Relaxed crystal structures

Zn27Se26 (F-43m), relaxed in r2SCAN:
{"group": "F-43m", "cell": {"a": 16.881}, "sites": [["Zn", "16e", 0.0712, 0.0712, 0.0712], ["Zn", "16e", 0.4172, 0.4172, 0.4172], ["Zn", "4d", 0.75, 0.75, 0.75], ["Zn", "24g", 0.0832, 0.25, 0.25], ["Zn", "48h", 0.0835, 0.0835, 0.7509], ["Se", "48h", 0.1637, 0.1637, 0.001], ["Se", "24f", 0.3329, 0, 0], ["Se", "16e", 0.3336, 0.3336, 0.3336], ["Se", "16e", 0.6666, 0.6666, 0.6666]]}

Zn27Se26 (Imm2), no spin, relaxed in r2SCAN:
{"group": "Imm2", "cell": {"a": 12.019, "b": 11.892, "c": 17.01}, "sites": [["Zn", "4d", 0, 0.107, 0.064], ["Zn", "4d", 0, 0.1658, 0.4083], ["Zn", "4d", 0, 0.1652, 0.7405], ["Zn", "2b", 0, 0.5, 0.071], ["Zn", "2b", 0, 0.5, 0.4078], ["Zn", "2b", 0, 0.5, 0.7448], ["Zn", "8e", 0.3313, 0.1691, 0.078], ["Zn", "8e", 0.3384, 0.1668, 0.413], ["Zn", "8e", 0.3366, 0.17, 0.7377], ["Zn", "4c", 0.1951, 0, 0.8949], ["Zn", "4c", 0.1706, 0, 0.2434], ["Zn", "4c", 0.1676, 0, 0.5742], ["Se", "2a", 0, 0, 0.3244], ["Se", "2a", 0, 0, 0.6567], ["Se", "4d", 0, 0.3167, -0.0025], ["Se", "4d", 0, 0.3331, 0.3241], ["Se", "4d", 0, 0.3343, 0.6591], ["Se", "4c", 0.3354, 0, -0.0063], ["Se", "4c", 0.335, 0, 0.3286], ["Se", "4c", 0.3343, 0, 0.6566], ["Se", "8e", 0.3333, 0.3325, -0.0086], ["Se", "8e", 0.3325, 0.3304, 0.3232], ["Se", "8e", 0.3375, 0.3377, 0.6559]]}

Mg9Zn3GeSe13 (R3), relaxed in r2SCAN:
{"group": "R3", "cell": {"a": 15.007, "c": 10.323}, "sites": [["Ge", "3a", 0, 0, 0.0077], ["Mg", "9b", 0.2313, 0.921, 0.0018], ["Mg", "9b", 0.7676, 0.0734, 0.0018], ["Mg", "9b", 0.5381, 0.1509, -0.0078], ["Zn", "9b", 0.4605, 0.8443, 0.0076], ["Se", "3a", 0, 0, 0.28], ["Se", "9b", 0.2225, 0.9228, 0.2513], ["Se", "9b", 0.7727, 0.0723, 0.252], ["Se", "9b", 0.5341, 0.1488, 0.2414], ["Se", "9b", 0.4623, 0.8494, 0.2469]]}

Cu6Zn7Al4Se16 (I-43m), relaxed in r2SCAN:
{"group": "I-43m", "cell": {"a": 11.246}, "sites": [["Zn", "2a", 0, 0, 0], ["Zn", "12d", 0.25, 0.5, 0], ["Cu", "12e", 0.2422, 0, 0], ["Al", "8c", 0.2527, 0.2527, 0.2527], ["Se", "8c", 0.1292, 0.1292, 0.1292], ["Se", "24g", 0.3761, 0.3761, 0.1286]]}

Li4Cu2Zn7Al4Se16 (I-42m), relaxed in r2SCAN:
{"group": "I-42m", "cell": {"a": 11.383, "c": 11.223}, "sites": [["Zn", "2a", 0, 0, 0], ["Zn", "4d", 0, 0.5, 0.25], ["Zn", "8g", 0.2571, 0.5, 0], ["Cu", "4e", 0, 0, 0.2309], ["Li", "8f", 0.2629, 0, 0], ["Al", "8i", 0.2482, 0.2482, 0.2482], ["Se", "8i", 0.1296, 0.1296, 0.1195], ["Se", "8i", 0.3765, 0.3765, 0.1331], ["Se", "16j", 0.3671, 0.122, 0.3706]]}

Cu6Zn7Al4Se16 (P1), relaxed in r2SCAN:
{"group": "P1", "cell": {"a": 7.991, "b": 7.992, "c": 11.208, "alpha": 89.95, "beta": 89.95, "gamma": 90.15}, "sites": [["Cu", "1a", 0.49, 0.35, 0.175], ["Cu", "1a", 0.2289, 0.233, 0.2429], ["Cu", "1a", -0.006, -0.0136, -0.0086], ["Cu", "1a", 0.4846, 0.4975, 0.9873], ["Cu", "1a", 0.4913, -0.0232, 0.4921], ["Cu", "1a", -0.009, 0.4931, 0.4938], ["Zn", "1a", 0.7568, 0.2271, 0.2522], ["Zn", "1a", 0.2376, 0.7469, 0.2381], ["Zn", "1a", 0.7437, 0.7432, 0.2434], ["Zn", "1a", 0.2428, 0.2396, 0.7401], ["Zn", "1a", 0.7394, 0.2399, 0.7398], ["Zn", "1a", 0.2416, 0.74, 0.7413], ["Zn", "1a", 0.7409, 0.7405, 0.7406], ["Al", "1a", 0.488, -0.0086, -0.0055], ["Al", "1a", -0.0076, 0.485, -0.016], ["Al", "1a", -0.0087, -0.0079, 0.4919], ["Al", "1a", 0.4919, 0.4878, 0.4913], ["Se", "1a", 0.2415, -0.0051, 0.1136], ["Se", "1a", 0.7416, -0.0106, 0.1128], ["Se", "1a", 0.2287, 0.4929, 0.115], ["Se", "1a", 0.7491, 0.4909, 0.1151], ["Se", "1a", -0.0017, 0.2412, 0.3751], ["Se", "1a", -0.008, 0.7432, 0.371], ["Se", "1a", 0.489, 0.2364, 0.3735], ["Se", "1a", 0.4895, 0.7329, 0.3662], ["Se", "1a", 0.2405, -0.0107, 0.6132], ["Se", "1a", 0.7418, -0.0104, 0.6131], ["Se", "1a", 0.2439, 0.4906, 0.6138], ["Se", "1a", 0.7386, 0.4912, 0.614], ["Se", "1a", -0.0094, 0.2361, 0.8665], ["Se", "1a", -0.0097, 0.7371, 0.8678], ["Se", "1a", 0.4912, 0.2394, 0.8702], ["Se", "1a", 0.4918, 0.7464, 0.8688]]}

Cu6Zn7Al4Se8S8 (P1), relaxed in r2SCAN:
{"group": "P1", "cell": {"a": 7.797, "b": 7.777, "c": 10.923, "alpha": 89.92, "beta": 89.95, "gamma": 90.15}, "sites": [["Cu", "1a", 0.49, 0.35, 0.194], ["Cu", "1a", 0.227, 0.2387, 0.2722], ["Cu", "1a", 0.9943, 0.9931, -0.0037], ["Cu", "1a", 0.4843, 0.5019, 0.9972], ["Cu", "1a", 0.4914, 0.9878, 0.5401], ["Cu", "1a", 0.9909, 0.5017, 0.5434], ["Zn", "1a", 0.7603, 0.2342, 0.28], ["Zn", "1a", 0.2379, 0.7562, 0.2659], ["Zn", "1a", 0.7434, 0.7518, 0.2713], ["Zn", "1a", 0.2432, 0.2466, 0.7672], ["Zn", "1a", 0.7391, 0.2471, 0.7664], ["Zn", "1a", 0.2429, 0.7469, 0.7688], ["Zn", "1a", 0.7394, 0.7474, 0.768], ["Al", "1a", 0.4886, 0.998, 0.01], ["Al", "1a", 0.9923, 0.4926, 0.9993], ["Al", "1a", 0.9914, 0.9983, 0.5312], ["Al", "1a", 0.4917, 0.4951, 0.5281], ["Se", "1a", 0.2384, 1.0036, 0.1324], ["Se", "1a", 0.7454, 0.9972, 0.1323], ["Se", "1a", 0.2287, 0.5011, 0.1358], ["Se", "1a", 0.7491, 0.4989, 0.136], ["Se", "1a", 0.999, 0.2518, 0.4117], ["Se", "1a", 0.9922, 0.7477, 0.4053], ["Se", "1a", 0.4892, 0.2421, 0.4047], ["Se", "1a", 0.4893, 0.7455, 0.4007], ["S", "1a", 0.2363, 0.9961, 0.6473], ["S", "1a", 0.7463, 0.9964, 0.647], ["S", "1a", 0.2496, 0.4978, 0.6473], ["S", "1a", 0.7327, 0.4985, 0.6473], ["S", "1a", 0.9904, 0.2489, 0.8863], ["S", "1a", 0.9901, 0.7391, 0.8872], ["S", "1a", 0.4915, 0.2417, 0.8906], ["S", "1a", 0.4919, 0.7558, 0.8908]]}

Cu6Mg3Zn4Al4Se16 (P1), relaxed in r2SCAN:
{"group": "P1", "cell": {"a": 8.058, "b": 8.069, "c": 11.319, "alpha": 89.97, "beta": 89.94, "gamma": 90.19}, "sites": [["Cu", "1a", 0.49, 0.35, 0.176], ["Cu", "1a", 0.2292, 0.2329, 0.2428], ["Cu", "1a", 0.9911, 0.9816, 0.9964], ["Cu", "1a", 0.4816, 0.5001, 0.9914], ["Cu", "1a", 0.4866, 0.976, 0.4887], ["Cu", "1a", 0.9912, 0.4899, 0.4899], ["Zn", "1a", 0.7544, 0.2257, 0.2528], ["Zn", "1a", 0.2354, 0.7457, 0.2387], ["Zn", "1a", 0.7415, 0.7419, 0.2439], ["Mg", "1a", 0.2404, 0.2385, 0.7417], ["Mg", "1a", 0.7373, 0.2392, 0.7406], ["Zn", "1a", 0.2393, 0.7387, 0.741], ["Mg", "1a", 0.7391, 0.7396, 0.7404], ["Al", "1a", 0.4829, 0.9889, 1.0006], ["Al", "1a", 0.9929, 0.4851, 0.9904], ["Al", "1a", 0.9904, 0.9884, 0.4866], ["Al", "1a", 0.4882, 0.4893, 0.4863], ["Se", "1a", 0.2378, 0.9931, 0.1176], ["Se", "1a", 0.7379, 0.9868, 0.1153], ["Se", "1a", 0.2283, 0.4919, 0.1191], ["Se", "1a", 0.7473, 0.4913, 0.1173], ["Se", "1a", 0.9976, 0.2381, 0.3727], ["Se", "1a", 0.9898, 0.7403, 0.3685], ["Se", "1a", 0.4861, 0.2366, 0.3722], ["Se", "1a", 0.4872, 0.7332, 0.3637], ["Se", "1a", 0.2362, 0.9816, 0.6088], ["Se", "1a", 0.7419, 0.989, 0.6038], ["Se", "1a", 0.2433, 0.4958, 0.6093], ["Se", "1a", 0.734, 0.49, 0.6047], ["Se", "1a", 0.9881, 0.2369, 0.8775], ["Se", "1a", 0.9954, 0.7335, 0.873], ["Se", "1a", 0.4891, 0.2364, 0.8812], ["Se", "1a", 0.4828, 0.7477, 0.8736]]}

LiCu5Mg3Zn4Al4Se16 (P1), relaxed in r2SCAN:
{"group": "P1", "cell": {"a": 8.096, "b": 8.104, "c": 11.298, "alpha": 89.97, "beta": 89.96, "gamma": 90.26}, "sites": [["Cu", "1a", 0.49, 0.35, 0.176], ["Cu", "1a", 0.2299, 0.2313, 0.2421], ["Li", "1a", 0.993, 0.9801, 0.9968], ["Cu", "1a", 0.4818, 0.4961, 0.9897], ["Cu", "1a", 0.4872, 0.9726, 0.4881], ["Cu", "1a", 0.9923, 0.4859, 0.4884], ["Zn", "1a", 0.7529, 0.2231, 0.2534], ["Zn", "1a", 0.2376, 0.7408, 0.239], ["Zn", "1a", 0.7411, 0.737, 0.2441], ["Mg", "1a", 0.2418, 0.2357, 0.7401], ["Mg", "1a", 0.7366, 0.2357, 0.7389], ["Zn", "1a", 0.2409, 0.734, 0.7392], ["Mg", "1a", 0.7386, 0.7344, 0.7385], ["Al", "1a", 0.4838, 0.9848, 1.001], ["Al", "1a", 0.9932, 0.4821, 0.9886], ["Al", "1a", 0.991, 0.9846, 0.4856], ["Al", "1a", 0.4893, 0.4851, 0.4859], ["Se", "1a", 0.2449, 0.9891, 0.1203], ["Se", "1a", 0.7324, 0.9834, 0.1183], ["Se", "1a", 0.2285, 0.4886, 0.1179], ["Se", "1a", 0.748, 0.4876, 0.1165], ["Se", "1a", 0.9978, 0.234, 0.3717], ["Se", "1a", 0.9905, 0.7367, 0.3676], ["Se", "1a", 0.4861, 0.2338, 0.3718], ["Se", "1a", 0.4881, 0.7285, 0.3641], ["Se", "1a", 0.2367, 0.9779, 0.6078], ["Se", "1a", 0.7428, 0.9848, 0.6028], ["Se", "1a", 0.2448, 0.4921, 0.6077], ["Se", "1a", 0.7349, 0.4856, 0.6031], ["Se", "1a", 0.9885, 0.2386, 0.8735], ["Se", "1a", 0.9959, 0.7249, 0.8687], ["Se", "1a", 0.4896, 0.2317, 0.8804], ["Se", "1a", 0.4835, 0.7443, 0.8727]]}
